Relaxed surfaces of BaGa2Se4 (Cccm)

Miller indices refer to the conventional cell with roughly a = 6.4 Å, b = 11.2 Å, c = 11.2 Å. A slab's termination, or an adsorbate's site, needn't be the most stable one. Unless it was free, the lattice is the bulk crystal's, which may come from another functional.

A (011) slab (6 Ba, 12 Ga and 24 Se atoms), relaxed in r2SCAN:
42
Lattice="6.2993 0 0 0 16.17 0 0 0 26.491" pbc="T T F"
Se 4.493 0.65 7.87
Se 1.39 3.286 7.883
Se 4.956 8.735 7.87
Se 1.759 11.371 7.883
Ga 6.144 1.886 9.104
Ga 3.305 9.971 9.104
Ga 2.993 2.031 9.177
Ga 0.157 10.116 9.177
Ba 6.298 5.997 9.332
Ba 3.151 14.082 9.332
Se 1.45 0.63 10.455
Se 4.648 3.269 10.474
Se 1.699 8.715 10.455
Se 4.801 11.354 10.474
Se 1.487 4.67 11.968
Se 4.741 7.298 11.952
Se 1.662 12.755 11.968
Se 4.708 15.383 11.952
Ba 6.224 1.946 13.245
Ga 3.152 5.927 13.162
Ba 3.225 10.031 13.245
Ga 6.297 14.012 13.162
Ga 6.297 6.051 13.329
Ga 3.152 14.136 13.329
Se 4.708 4.679 14.539
Se 1.662 7.308 14.523
Se 4.741 12.764 14.539
Se 1.487 15.393 14.523
Se 4.648 0.623 16.017
Se 1.45 3.263 16.036
Se 4.801 8.708 16.017
Se 1.699 11.348 16.036
Ba 3.151 5.98 17.159
Ba 6.298 14.065 17.159
Ga 2.993 1.861 17.314
Ga 0.157 9.946 17.314
Ga 6.144 2.006 17.387
Ga 3.305 10.091 17.387
Se 1.39 0.607 18.608
Se 4.493 3.243 18.621
Se 1.759 8.692 18.608
Se 4.956 11.328 18.621

A (023) slab (8 Ba, 16 Ga and 32 Se atoms), relaxed in r2SCAN with the first 25 atoms held:
56
Lattice="6.2993 0 0 3.1497 20.5918 0 0 0 29.9756" pbc="T T F"
Ga 3.154 8.575 12.557
Se 4.725 15.55 12.552
Se 4.725 1.749 12.662
Ga 6.295 8.725 12.657
Se 4.798 19.787 13.171
Ba 6.299 4.686 13.401
Se 1.648 10.176 13.63
Ga 6.295 0.647 14.144
Se 4.725 7.623 14.14
Ga 3.154 0.797 14.244
Se 7.874 14.413 14.249
Se 4.652 11.859 14.758
Ba 6.299 17.35 14.988
Se 1.502 2.249 15.217
Ga 6.304 13.311 15.731
Se 7.874 20.287 15.727
Se 1.575 6.486 15.836
Ga 3.145 13.461 15.832
Se 4.798 3.932 16.345
Ba 3.15 9.422 16.575
Se 4.798 14.913 16.805
Ga 3.145 5.383 17.318
Se 7.874 12.359 17.314
Ga 6.304 5.533 17.419
Se 4.725 19.15 17.423
Se 1.238 4.805 7.812
Se 4.362 2.222 8.217
Ba 6.02 7.388 9.005
Ga 6.001 3.588 9.294
Ga 2.841 3.745 9.298
Se 4.846 17.537 9.429
Se 8.012 14.969 9.961
Se 4.475 5.159 10.448
Ba 6.311 20.421 10.407
Se 1.324 2.671 10.825
Se 4.709 9.672 10.979
Ga 6.364 16.425 10.962
Ga 3.225 16.601 10.951
Se 1.505 7.123 11.521
Ba 3.153 12.749 12.042
Se 7.888 18.048 11.99
Se 7.837 16.585 17.938
Ba 6.303 1.481 18.115
Se 4.641 6.951 18.349
Se 1.561 4.332 18.811
Se 4.707 11.356 18.779
Ga 3.182 18.045 18.981
Ga 6.337 18.203 19.014
Se 1.6 8.812 19.351
Ba 6.192 14.069 19.719
Se 7.984 19.683 19.952
Ga 6.283 10.27 20.396
Ga 3.14 10.339 20.455
Se 4.792 17.12 20.5
Se 7.829 11.914 21.361
Se 4.718 9.419 21.931
